Relaxed structures from a DFT study of N,N-dimethylaniline adsorbed on amorphous Al2O3 with 7.2 OH per nm²

They can include metastable forms and reference structures, such as a clean host or a free molecule. Learned potentials proposed many of the starting structures, and made any amorphous part.

A molecule (C8H11N), relaxed in r2SCAN+rVV10:
20
C8H11N
C -2.119 1.079 -0.049
N -1.332 -0.134 0.006
C -1.883 -1.304 -0.642
C 0.043 -0.027 0.125
C 0.884 -1.133 -0.102
C 2.256 -1.026 0.06
C 2.845 0.174 0.439
C 2.026 1.276 0.647
C 0.651 1.189 0.49
H -2.006 1.656 0.87
H -3.169 0.813 -0.143
H -1.844 1.725 -0.894
H -1.542 -1.414 -1.682
H -2.968 -1.23 -0.64
H -1.613 -2.212 -0.1
H 0.468 -2.082 -0.408
H 2.873 -1.899 -0.121
H 3.918 0.251 0.56
H 2.46 2.227 0.931
H 0.051 2.072 0.654

A slab (Al36C8H25NO61), relaxed in r2SCAN+rVV10 with the first 52 atoms held:
131
Lattice="10.3634 0 0 -0.0736 10.699 0 0 0 32.5" pbc="T T F"
H 0.559 4.656 6
H 9.607 0.713 6.198
H 5.632 10.403 6.731
O 0.467 5.129 6.828
O 9.748 10.666 6.761
H 9.216 6.821 7.071
O 5.081 10.394 7.52
H 5.85 3.325 7.611
H 1.074 0.032 7.696
O 8.667 6.339 7.703
O 9.895 2.857 7.856
O 7.309 9.059 7.923
O 7.394 1.112 8.008
O 5.21 2.731 8.013
O 2.407 3.369 8.13
Al 9.449 4.684 8.081
Al 1.776 5.05 8.104
O 2.843 6.349 8.106
Al 8.641 10.293 8.097
O 1.708 0.529 8.281
Al 1.059 2.227 8.485
Al 5.694 1.061 8.626
O 7.882 4.029 8.639
O 9.609 8.793 8.656
Al 8.473 2.212 8.85
Al 5.698 9.097 8.78
Al 8.071 7.672 8.858
O 3.776 9.044 9.201
Al 3.864 3.176 9.336
O 0.419 4.942 9.326
O 9.387 0.712 9.424
Al 3.141 7.388 9.432
O 4.031 1.361 9.509
O 6.329 7.542 9.528
Al 2.936 10.63 9.5
O 5.972 10.427 9.972
Al 6.879 4.149 10.114
O 0.801 2.328 10.245
O 5.134 4.168 10.174
Al 10.305 8.272 10.16
O 1.593 7.613 10.329
O 9.011 7.104 10.36
O 7.605 2.534 10.503
O 2.728 4.054 10.619
Al 0.226 0.58 10.739
O 4.096 6.629 10.674
Al 0.954 4.024 10.782
O 1.936 10.629 10.955
O 7.274 5.504 11.122
Al 5.875 6.843 11.183
O 9.971 9.604 11.252
Al 4.009 4.947 11.604
Al 5.903 10.127 11.647
Al 8.887 5.937 11.715
O 10.036 4.534 11.947
Al 8.039 1.824 12.085
Al 1.992 7.265 12.077
O 9.758 1.324 12.216
O 6.376 8.443 12.196
O 4.397 10.53 12.507
O 6.895 0.578 12.576
O 2.473 5.645 12.562
O 5.232 5.975 12.611
O 0.268 7.422 12.651
Al 2.56 10.391 12.684
O 4.536 3.561 12.764
Al 10.098 9.122 12.898
O 2.75 8.524 13.06
O 7.712 3.131 13.216
O 2.313 1.43 13.334
O 8.593 5.943 13.521
O 0.896 10.216 13.525
Al 0.416 1.197 13.712
Al 3.507 2.593 13.833
Al 6.047 3.329 13.776
Al 9.545 4.35 13.812
Al 7.063 8.453 13.877
O 8.81 8.643 13.963
Al 5.344 0.223 14.052
Al 2.24 5.339 14.297
Al 5.142 6.122 14.308
O 0.243 2.907 14.365
Al 9.938 6.996 14.413
O 5.087 1.907 14.494
O 0.52 5.471 14.52
H 1.171 3.262 14.655
O 2.616 3.731 14.799
O 6.612 9.957 14.769
O 9.45 0.873 14.94
O 6.033 4.696 14.896
O 3.493 6.539 14.875
O 6.465 7.14 14.868
Al 2.852 8.313 14.925
O 3.879 9.977 14.92
O 0.991 8.011 15.142
O 8.634 4.142 15.43
Al 7.565 5.615 15.437
Al 8.054 10.615 15.599
Al 9.162 2.483 15.854
O 8.912 6.811 15.933
H 3.881 10.079 15.886
H 0.799 8.359 16.02
O 7.605 1.523 16.275
H 8.664 7.686 16.3
O 3.031 8.568 16.694
O 8.468 9.421 16.812
H 6.918 1.772 16.901
H 4.313 5.109 16.924
H 5.254 6.882 17.208
O 10.046 2.475 17.344
H 2.841 7.836 17.281
H 3.011 3.125 17.374
H 0.39 3.107 17.463
C 4.781 4.304 17.473
N 6.914 5.567 17.545
H 9.032 9.726 17.525
H 6.769 7.672 17.601
C 4.03 3.17 17.738
C 6.142 6.812 17.829
C 6.119 4.384 17.865
H 8.847 4.85 18.057
H 8.609 6.585 18.25
C 4.584 2.095 18.423
C 8.144 5.615 18.381
H 3.992 1.211 18.631
C 6.676 3.304 18.551
C 5.907 2.174 18.831
H 7.716 3.3 18.844
H 5.852 6.829 18.884
H 6.367 1.35 19.366
H 7.883 5.471 19.433

A slab (Al36C8H25NO61), relaxed in r2SCAN+rVV10 with the first 52 atoms held:
131
Lattice="10.3634 0 0 -0.0736 10.699 0 0 0 32.5" pbc="T T F"
H 0.559 4.656 6
H 9.607 0.713 6.198
H 5.632 10.403 6.731
O 0.467 5.129 6.828
O 9.748 10.666 6.761
H 9.216 6.821 7.071
O 5.081 10.394 7.52
H 5.85 3.325 7.611
H 1.074 0.032 7.696
O 8.667 6.339 7.703
O 9.895 2.857 7.856
O 7.309 9.059 7.923
O 7.394 1.112 8.008
O 5.21 2.731 8.013
O 2.407 3.369 8.13
Al 9.449 4.684 8.081
Al 1.776 5.05 8.104
O 2.843 6.349 8.106
Al 8.641 10.293 8.097
O 1.708 0.529 8.281
Al 1.059 2.227 8.485
Al 5.694 1.061 8.626
O 7.882 4.029 8.639
O 9.609 8.793 8.656
Al 8.473 2.212 8.85
Al 5.698 9.097 8.78
Al 8.071 7.672 8.858
O 3.776 9.044 9.201
Al 3.864 3.176 9.336
O 0.419 4.942 9.326
O 9.387 0.712 9.424
Al 3.141 7.388 9.432
O 4.031 1.361 9.509
O 6.329 7.542 9.528
Al 2.936 10.63 9.5
O 5.972 10.427 9.972
Al 6.879 4.149 10.114
O 0.801 2.328 10.245
O 5.134 4.168 10.174
Al 10.305 8.272 10.16
O 1.593 7.613 10.329
O 9.011 7.104 10.36
O 7.605 2.534 10.503
O 2.728 4.054 10.619
Al 0.226 0.58 10.739
O 4.096 6.629 10.674
Al 0.954 4.024 10.782
O 1.936 10.629 10.955
O 7.274 5.504 11.122
Al 5.875 6.843 11.183
O 9.971 9.604 11.252
Al 4.009 4.947 11.604
Al 5.894 10.122 11.645
Al 8.888 5.929 11.719
O 10.057 4.547 11.951
Al 8.025 1.825 12.09
Al 2 7.28 12.074
O 9.735 1.302 12.216
O 6.372 8.446 12.199
O 4.391 10.544 12.504
O 6.875 0.575 12.586
O 2.48 5.653 12.561
O 5.235 5.977 12.613
O 0.293 7.444 12.664
Al 2.556 10.397 12.68
O 4.515 3.594 12.799
Al 10.108 9.143 12.901
O 2.771 8.527 13.063
O 7.669 3.126 13.205
O 2.31 1.444 13.314
O 8.62 5.948 13.522
O 0.911 10.236 13.514
Al 0.397 1.226 13.724
Al 3.525 2.553 13.796
Al 6.047 3.343 13.802
Al 9.607 4.356 13.845
Al 7.077 8.461 13.877
Al 5.374 0.228 14.037
O 8.822 8.642 13.958
Al 2.239 5.394 14.285
Al 5.162 6.132 14.31
O 0.167 2.892 14.367
Al 9.941 7.019 14.412
O 5.076 1.909 14.497
O 0.543 5.503 14.545
H 1.601 3.346 14.809
O 2.563 3.709 14.782
O 6.624 9.958 14.773
O 6.024 4.705 14.921
O 3.506 6.531 14.88
O 6.48 7.147 14.868
Al 2.869 8.332 14.925
O 3.902 9.983 14.921
O 9.53 0.788 15.017
O 1.014 8.031 15.148
O 8.64 4.174 15.439
Al 7.581 5.624 15.453
Al 8.052 10.636 15.619
Al 9.248 2.509 15.776
O 8.923 6.842 15.938
H 3.933 10.073 15.888
O 7.602 1.587 16.147
H 0.851 8.292 16.061
H 8.651 7.713 16.293
H 6.885 1.897 16.709
O 3.064 8.557 16.697
O 8.382 9.447 16.865
H 4.273 5.417 17.123
H 5.408 7.054 17.241
O 10.066 2.618 17.313
H 2.911 7.81 17.275
N 6.947 5.592 17.549
H 9.024 9.688 17.534
H 2.814 3.531 17.597
C 4.702 4.532 17.572
H 0.146 1.85 17.669
H 6.971 7.699 17.689
C 3.869 3.455 17.835
C 6.07 4.465 17.849
C 6.275 6.884 17.872
H 8.846 4.729 18.002
H 8.719 6.463 18.258
C 4.381 2.285 18.384
C 6.58 3.293 18.407
C 8.194 5.522 18.364
H 3.731 1.443 18.591
H 7.636 3.189 18.616
C 5.736 2.214 18.67
H 5.969 6.884 18.923
H 6.159 1.313 19.101
H 7.937 5.357 19.414

A slab (Al36C8H25NO61), relaxed in r2SCAN+rVV10 with the first 52 atoms held:
131
Lattice="10.3634 0 0 -0.0736 10.699 0 0 0 32.5" pbc="T T F"
H 0.559 4.656 6
H 9.607 0.713 6.198
H 5.632 10.403 6.731
O 0.467 5.129 6.828
O 9.748 10.666 6.761
H 9.216 6.821 7.071
O 5.081 10.394 7.52
H 5.85 3.325 7.611
H 1.074 0.032 7.696
O 8.667 6.339 7.703
O 9.895 2.857 7.856
O 7.309 9.059 7.923
O 7.394 1.112 8.008
O 5.21 2.731 8.013
O 2.407 3.369 8.13
Al 9.449 4.684 8.081
Al 1.776 5.05 8.104
O 2.843 6.349 8.106
Al 8.641 10.293 8.097
O 1.708 0.529 8.281
Al 1.059 2.227 8.485
Al 5.694 1.061 8.626
O 7.882 4.029 8.639
O 9.609 8.793 8.656
Al 8.473 2.212 8.85
Al 5.698 9.097 8.78
Al 8.071 7.672 8.858
O 3.776 9.044 9.201
Al 3.864 3.176 9.336
O 0.419 4.942 9.326
O 9.387 0.712 9.424
Al 3.141 7.388 9.432
O 4.031 1.361 9.509
O 6.329 7.542 9.528
Al 2.936 10.63 9.5
O 5.972 10.427 9.972
Al 6.879 4.149 10.114
O 0.801 2.328 10.245
O 5.134 4.168 10.174
Al 10.305 8.272 10.16
O 1.593 7.613 10.329
O 9.011 7.104 10.36
O 7.605 2.534 10.503
O 2.728 4.054 10.619
Al 0.226 0.58 10.739
O 4.096 6.629 10.674
Al 0.954 4.024 10.782
O 1.936 10.629 10.955
O 7.274 5.504 11.122
Al 5.875 6.843 11.183
O 9.971 9.604 11.252
Al 4.009 4.947 11.604
Al 5.891 10.115 11.637
Al 8.892 5.937 11.708
O 10.053 4.549 11.953
Al 8.018 1.816 12.086
Al 1.986 7.263 12.081
O 9.743 1.322 12.213
O 6.381 8.446 12.187
O 4.391 10.529 12.485
O 6.883 0.556 12.577
O 2.475 5.644 12.569
O 5.226 5.98 12.625
O 0.258 7.413 12.652
Al 2.557 10.397 12.69
O 4.522 3.563 12.752
Al 10.101 9.12 12.896
O 2.723 8.534 13.062
O 7.645 3.119 13.183
O 2.314 1.427 13.326
O 8.609 5.925 13.525
O 0.877 10.227 13.542
Al 0.397 1.21 13.714
Al 3.501 2.593 13.819
Al 6.019 3.338 13.769
Al 9.664 4.359 13.814
Al 7.066 8.494 13.867
Al 5.359 0.239 14.02
O 8.818 8.626 13.965
O 0.317 2.924 14.311
Al 2.274 5.352 14.312
Al 5.126 6.145 14.335
O 5.077 1.913 14.487
O 0.556 5.514 14.54
Al 9.951 7.028 14.452
H 1.236 3.25 14.643
O 2.663 3.746 14.814
O 6.49 7.147 14.812
O 6.615 9.979 14.774
O 9.412 0.928 14.941
O 6.047 4.712 14.896
O 3.478 6.589 14.875
Al 2.833 8.349 14.937
O 3.883 9.997 14.878
Al 7.628 5.624 15.149
O 0.959 8.057 15.178
O 8.655 4.131 15.349
Al 8.035 10.651 15.636
H 3.837 10.143 15.838
Al 9.081 2.494 15.895
O 8.872 6.747 15.941
H 0.668 8.649 15.882
H 8.59 7.591 16.347
O 7.567 1.52 16.353
O 3.016 8.687 16.686
O 8.516 9.415 16.774
H 6.78 1.736 16.926
H 3.9 2.002 16.859
O 10.047 2.504 17.326
H 2.552 8.149 17.326
H 0.248 3.261 17.486
H 4.036 6.413 17.533
H 8.883 9.702 17.612
H 4.305 0.51 17.737
H 3.667 3.996 17.661
C 4.25 1.598 17.808
C 4.658 4.386 17.846
C 4.865 5.758 17.768
H 6.283 7.371 17.868
C 6.13 6.302 17.951
N 5.584 2.11 18.106
C 5.726 3.526 18.115
C 7.195 5.446 18.228
C 6.999 4.076 18.311
H 8.194 5.841 18.365
H 7.856 3.436 18.484
H 3.521 1.845 18.592
H 6.147 0.345 19.07
C 6.162 1.419 19.264
H 7.194 1.723 19.417
H 5.59 1.622 20.178

A slab (Al36C8H25NO61), relaxed in r2SCAN+rVV10 with the first 52 atoms held:
131
Lattice="10.3634 0 0 -0.0736 10.699 0 0 0 32.5" pbc="T T F"
H 0.559 4.656 6
H 9.607 0.713 6.198
H 5.632 10.403 6.731
O 0.467 5.129 6.828
O 9.748 10.666 6.761
H 9.216 6.821 7.071
O 5.081 10.394 7.52
H 5.85 3.325 7.611
H 1.074 0.032 7.696
O 8.667 6.339 7.703
O 9.895 2.857 7.856
O 7.309 9.059 7.923
O 7.394 1.112 8.008
O 5.21 2.731 8.013
O 2.407 3.369 8.13
Al 9.449 4.684 8.081
Al 1.776 5.05 8.104
O 2.843 6.349 8.106
Al 8.641 10.293 8.097
O 1.708 0.529 8.281
Al 1.059 2.227 8.485
Al 5.694 1.061 8.626
O 7.882 4.029 8.639
O 9.609 8.793 8.656
Al 8.473 2.212 8.85
Al 5.698 9.097 8.78
Al 8.071 7.672 8.858
O 3.776 9.044 9.201
Al 3.864 3.176 9.336
O 0.419 4.942 9.326
O 9.387 0.712 9.424
Al 3.141 7.388 9.432
O 4.031 1.361 9.509
O 6.329 7.542 9.528
Al 2.936 10.63 9.5
O 5.972 10.427 9.972
Al 6.879 4.149 10.114
O 0.801 2.328 10.245
O 5.134 4.168 10.174
Al 10.305 8.272 10.16
O 1.593 7.613 10.329
O 9.011 7.104 10.36
O 7.605 2.534 10.503
O 2.728 4.054 10.619
Al 0.226 0.58 10.739
O 4.096 6.629 10.674
Al 0.954 4.024 10.782
O 1.936 10.629 10.955
O 7.274 5.504 11.122
Al 5.875 6.843 11.183
O 9.971 9.604 11.252
Al 4.009 4.947 11.604
Al 5.89 10.116 11.638
Al 8.892 5.937 11.707
O 10.053 4.548 11.954
Al 8.017 1.817 12.087
Al 1.987 7.264 12.081
O 9.743 1.323 12.213
O 6.38 8.447 12.188
O 4.391 10.532 12.488
O 6.883 0.556 12.579
O 2.473 5.644 12.565
O 5.226 5.98 12.625
O 0.26 7.413 12.653
Al 2.558 10.397 12.688
O 4.519 3.564 12.757
Al 10.102 9.119 12.896
O 2.726 8.535 13.059
O 7.641 3.118 13.184
O 2.312 1.428 13.326
O 8.608 5.926 13.523
O 0.881 10.225 13.537
Al 0.402 1.209 13.712
Al 3.498 2.593 13.823
Al 6.016 3.335 13.774
Al 9.665 4.361 13.814
Al 7.066 8.495 13.869
Al 5.362 0.24 14.023
O 8.819 8.62 13.964
O 0.31 2.923 14.321
Al 2.27 5.353 14.308
Al 5.124 6.145 14.334
O 5.072 1.912 14.492
O 0.553 5.516 14.541
Al 9.949 7.031 14.456
H 1.237 3.252 14.647
O 2.648 3.745 14.809
O 6.489 7.146 14.812
O 6.62 9.98 14.778
O 9.43 0.917 14.942
O 6.042 4.712 14.897
O 3.476 6.588 14.868
Al 2.837 8.348 14.933
O 3.889 9.994 14.883
Al 7.625 5.621 15.138
O 0.963 8.053 15.178
O 8.655 4.135 15.348
Al 8.042 10.658 15.637
H 3.863 10.12 15.846
Al 9.103 2.497 15.881
O 8.863 6.743 15.946
H 0.693 8.615 15.914
O 7.583 1.537 16.33
H 8.579 7.591 16.344
O 3.021 8.68 16.685
O 8.504 9.424 16.785
H 4.093 1.599 16.986
H 6.847 1.751 16.977
O 10.045 2.523 17.329
H 2.658 8.075 17.329
H 0.227 3.291 17.497
H 3.379 5.948 17.527
H 8.968 9.706 17.575
H 3.5 3.528 17.743
C 4.337 5.49 17.742
H 5.405 7.353 17.748
H 4.79 0.241 17.894
C 4.53 1.3 17.938
C 4.404 4.107 17.866
C 5.471 6.278 17.865
C 5.626 3.483 18.117
C 6.692 5.656 18.12
N 5.749 2.066 18.179
C 6.776 4.275 18.24
H 7.594 6.247 18.232
H 7.744 3.815 18.402
H 3.783 1.434 18.731
H 6.634 0.482 19.21
C 6.483 1.554 19.342
H 7.46 2.025 19.414
H 5.929 1.724 20.273

A slab (Al36C8H25NO61), relaxed in r2SCAN+rVV10 with the first 52 atoms held:
131
Lattice="10.3634 0 0 -0.0736 10.699 0 0 0 32.5" pbc="T T F"
H 0.559 4.656 6
H 9.607 0.713 6.198
H 5.632 10.403 6.731
O 0.467 5.129 6.828
O 9.748 10.666 6.761
H 9.216 6.821 7.071
O 5.081 10.394 7.52
H 5.85 3.325 7.611
H 1.074 0.032 7.696
O 8.667 6.339 7.703
O 9.895 2.857 7.856
O 7.309 9.059 7.923
O 7.394 1.112 8.008
O 5.21 2.731 8.013
O 2.407 3.369 8.13
Al 9.449 4.684 8.081
Al 1.776 5.05 8.104
O 2.843 6.349 8.106
Al 8.641 10.293 8.097
O 1.708 0.529 8.281
Al 1.059 2.227 8.485
Al 5.694 1.061 8.626
O 7.882 4.029 8.639
O 9.609 8.793 8.656
Al 8.473 2.212 8.85
Al 5.698 9.097 8.78
Al 8.071 7.672 8.858
O 3.776 9.044 9.201
Al 3.864 3.176 9.336
O 0.419 4.942 9.326
O 9.387 0.712 9.424
Al 3.141 7.388 9.432
O 4.031 1.361 9.509
O 6.329 7.542 9.528
Al 2.936 10.63 9.5
O 5.972 10.427 9.972
Al 6.879 4.149 10.114
O 0.801 2.328 10.245
O 5.134 4.168 10.174
Al 10.305 8.272 10.16
O 1.593 7.613 10.329
O 9.011 7.104 10.36
O 7.605 2.534 10.503
O 2.728 4.054 10.619
Al 0.226 0.58 10.739
O 4.096 6.629 10.674
Al 0.954 4.024 10.782
O 1.936 10.629 10.955
O 7.274 5.504 11.122
Al 5.875 6.843 11.183
O 9.971 9.604 11.252
Al 4.009 4.947 11.604
Al 5.903 10.126 11.647
Al 8.887 5.937 11.714
O 10.037 4.535 11.948
Al 8.039 1.824 12.085
Al 1.993 7.265 12.077
O 9.758 1.324 12.216
O 6.375 8.443 12.196
O 4.397 10.53 12.506
O 6.895 0.577 12.576
O 2.473 5.645 12.562
O 5.233 5.975 12.611
O 0.269 7.423 12.652
Al 2.56 10.392 12.685
O 4.535 3.562 12.764
Al 10.099 9.123 12.898
O 2.751 8.524 13.06
O 7.71 3.13 13.216
O 2.313 1.431 13.333
O 8.593 5.943 13.522
O 0.896 10.216 13.526
Al 0.416 1.197 13.712
Al 3.506 2.593 13.833
Al 6.046 3.329 13.775
Al 9.548 4.352 13.813
Al 7.062 8.453 13.876
O 8.81 8.644 13.963
Al 5.344 0.224 14.05
Al 2.241 5.34 14.297
Al 5.142 6.122 14.308
O 0.243 2.907 14.366
Al 9.939 6.997 14.413
O 5.087 1.907 14.494
O 0.521 5.473 14.522
H 1.172 3.262 14.656
O 2.615 3.731 14.799
O 6.61 9.957 14.769
O 9.451 0.872 14.941
O 6.033 4.696 14.896
O 3.492 6.539 14.875
O 6.465 7.14 14.867
Al 2.852 8.314 14.925
O 3.875 9.982 14.918
O 0.99 8.014 15.144
O 8.635 4.143 15.429
Al 7.565 5.616 15.433
Al 8.053 10.615 15.598
Al 9.161 2.484 15.852
O 8.911 6.812 15.932
H 3.873 10.089 15.883
H 0.792 8.376 16.015
O 7.603 1.525 16.27
H 8.663 7.687 16.3
O 3.037 8.57 16.694
O 8.467 9.423 16.811
H 6.914 1.776 16.893
H 4.312 5.123 16.927
H 5.265 6.892 17.208
O 10.038 2.473 17.347
H 2.826 7.847 17.283
H 3.002 3.142 17.373
H 0.383 3.104 17.471
C 4.777 4.314 17.472
N 6.917 5.565 17.545
H 9.03 9.729 17.525
H 6.784 7.671 17.608
C 4.021 3.182 17.736
C 6.151 6.814 17.831
C 6.116 4.386 17.863
H 8.847 4.838 18.051
H 8.617 6.574 18.248
C 4.572 2.102 18.416
C 8.148 5.606 18.378
C 6.67 3.301 18.544
H 3.977 1.22 18.623
C 5.896 2.173 18.822
H 7.711 3.291 18.834
H 5.858 6.83 18.885
H 6.353 1.347 19.354
H 7.889 5.46 19.43

A slab (Al36C8H25NO61), relaxed in r2SCAN+rVV10 with the first 52 atoms held:
131
Lattice="10.3634 0 0 -0.0736 10.699 0 0 0 32.5" pbc="T T F"
H 0.559 4.656 6
H 9.607 0.713 6.198
H 5.632 10.403 6.731
O 0.467 5.129 6.828
O 9.748 10.666 6.761
H 9.216 6.821 7.071
O 5.081 10.394 7.52
H 5.85 3.325 7.611
H 1.074 0.032 7.696
O 8.667 6.339 7.703
O 9.895 2.857 7.856
O 7.309 9.059 7.923
O 7.394 1.112 8.008
O 5.21 2.731 8.013
O 2.407 3.369 8.13
Al 9.449 4.684 8.081
Al 1.776 5.05 8.104
O 2.843 6.349 8.106
Al 8.641 10.293 8.097
O 1.708 0.529 8.281
Al 1.059 2.227 8.485
Al 5.694 1.061 8.626
O 7.882 4.029 8.639
O 9.609 8.793 8.656
Al 8.473 2.212 8.85
Al 5.698 9.097 8.78
Al 8.071 7.672 8.858
O 3.776 9.044 9.201
Al 3.864 3.176 9.336
O 0.419 4.942 9.326
O 9.387 0.712 9.424
Al 3.141 7.388 9.432
O 4.031 1.361 9.509
O 6.329 7.542 9.528
Al 2.936 10.63 9.5
O 5.972 10.427 9.972
Al 6.879 4.149 10.114
O 0.801 2.328 10.245
O 5.134 4.168 10.174
Al 10.305 8.272 10.16
O 1.593 7.613 10.329
O 9.011 7.104 10.36
O 7.605 2.534 10.503
O 2.728 4.054 10.619
Al 0.226 0.58 10.739
O 4.096 6.629 10.674
Al 0.954 4.024 10.782
O 1.936 10.629 10.955
O 7.274 5.504 11.122
Al 5.875 6.843 11.183
O 9.971 9.604 11.252
Al 4.009 4.947 11.604
Al 5.884 10.12 11.642
Al 8.893 5.936 11.7
O 10.054 4.549 11.951
Al 8.013 1.818 12.088
Al 1.987 7.267 12.084
O 9.741 1.324 12.215
O 6.375 8.449 12.193
O 4.387 10.532 12.506
O 6.883 0.556 12.573
O 2.476 5.648 12.566
O 5.232 5.974 12.622
O 0.263 7.416 12.657
Al 2.553 10.392 12.683
O 4.515 3.567 12.769
Al 10.099 9.119 12.897
O 2.728 8.533 13.07
O 7.628 3.119 13.182
O 2.316 1.417 13.333
O 8.611 5.93 13.509
O 0.879 10.225 13.531
Al 0.404 1.208 13.713
Al 3.497 2.584 13.832
Al 6.01 3.33 13.789
Al 9.674 4.363 13.807
Al 7.069 8.507 13.875
Al 5.367 0.231 14.043
O 8.822 8.617 13.968
O 0.309 2.924 14.312
Al 2.268 5.349 14.307
Al 5.123 6.145 14.325
O 5.069 1.906 14.498
O 0.55 5.516 14.536
Al 9.956 7.038 14.463
H 1.239 3.252 14.648
O 2.635 3.739 14.799
O 6.486 7.146 14.806
O 6.649 9.998 14.778
O 6.037 4.717 14.921
O 3.483 6.565 14.881
Al 2.843 8.331 14.947
O 3.958 9.917 14.92
O 9.436 0.928 14.953
Al 7.636 5.63 15.088
O 0.967 8.055 15.179
O 8.645 4.138 15.33
Al 8.069 10.644 15.665
Al 9.128 2.512 15.872
O 8.85 6.731 15.943
H 4.036 9.985 15.887
H 0.736 8.513 15.997
O 7.603 1.542 16.348
H 8.585 7.587 16.342
H 2.957 1.027 16.359
O 3.006 8.592 16.71
O 8.603 9.389 16.751
H 7.055 1.715 17.129
H 4.571 3.883 17.218
O 10.102 2.633 17.292
H 2.82 7.854 17.29
C 2.734 1.317 17.397
H 1.826 1.917 17.396
H 2.83 3.804 17.484
H 10.271 3.524 17.602
H 8.507 9.585 17.687
C 3.791 3.508 17.894
H 2.53 0.405 17.957
N 3.817 2.065 18.001
H 4.214 10.106 17.992
C 5.076 0.027 18.398
C 4.945 1.436 18.44
H 3.92 3.981 18.873
H 6.176 9.022 18.884
C 6.125 10.105 18.921
C 6.036 2.172 18.969
H 5.996 3.252 19.001
C 7.245 0.136 19.484
C 7.15 1.523 19.49
H 7.961 2.12 19.89
H 8.035 10.341 19.913
